Computed properties of BaSrPt2Ga2Sn4 (Amm2)

This crystal was modelled from BaPtGaSn2 (I4mm; itself a constructed crystal) by replacing 50% of the Ba by Sr in an ordered pattern.

How was it computed?
r2SCAN: meta-GGA DFT (our DFT code), gave the structure
HSE06: hybrid DFT (our DFT code), relaxed for itself
PBEsol: plane-wave DFT (our DFT code), relaxed for itself

Computing times, on virtual CPUs of a shared AMD EPYC server
Method | k-points | One run
r2SCAN (our DFT code) | 6×6×5 | 2.2 min on 1 CPU
PBEsol (our DFT code) | 6×6×5 | 70 s on 1 CPU
rSCAN (VASP) | 6×6×5 | not given
HSE12s (our DFT code) | 6×6×5 | 72 s on 8 CPUs
HSE06 (our DFT code) | 6×6×5 | 78 s on 8 CPUs
One run is the wall time to compute the 10-atom cell from scratch, at fixed geometry with those k-points, plus any analysis of its bands, orbitals and charges, which differs between methods.

HSE06 tends to make a metal's bands too wide and its moments too large, so a GGA is often nearer to measurement. The density of states is a broadened average over interpolated bands, and can be 20% or more from the value at the Fermi level itself.

Where are the atoms?
data_BaSrPt2Ga2Sn4
_symmetry_space_group_name_H-M 'Amm2'
_symmetry_Int_Tables_number 38
_cell_length_a 6.732
_cell_length_b 6.704
_cell_length_c 10.95
_cell_angle_alpha 90
_cell_angle_beta 90
_cell_angle_gamma 90
loop_
_atom_site_label
_atom_site_fract_x
_atom_site_fract_y
_atom_site_fract_z
Ga1 0 0 0.414
Ga2 0.5 0 0.9131
Sn1 0.2479 0.2486 0.2537
Sr1 0 0 0.0002
Ba1 0.5 0 0.5001
Pt1 0.5 0 0.1373
Pt2 0 0 0.638

What is known of its stability?
At 0 K, r2SCAN finds no imaginary vibration at the zone centre.

What does the calculation predict?
Property | r2SCAN | HSE06 | PBEsol
Formation energy (eV/atom) | −0.720 | −0.737 | −0.709
Volume per atom (Å³) | 24.71 | 24.68 | 24.14
Bulk modulus (GPa) | n/a | 68 | 70
Density of states within 0.4 eV of E_F (states/eV per atom) | 0.34 | 0.29 | 0.35
Shear modulus (GPa) | n/a | 31 | 31
Debye temperature from elasticity (K) | n/a | 221 | 221

It has no band gap in r2SCAN. It has none in HSE12s or HSE06 either. OFR2 in the program VASP has no result, as it failed a test of convergence.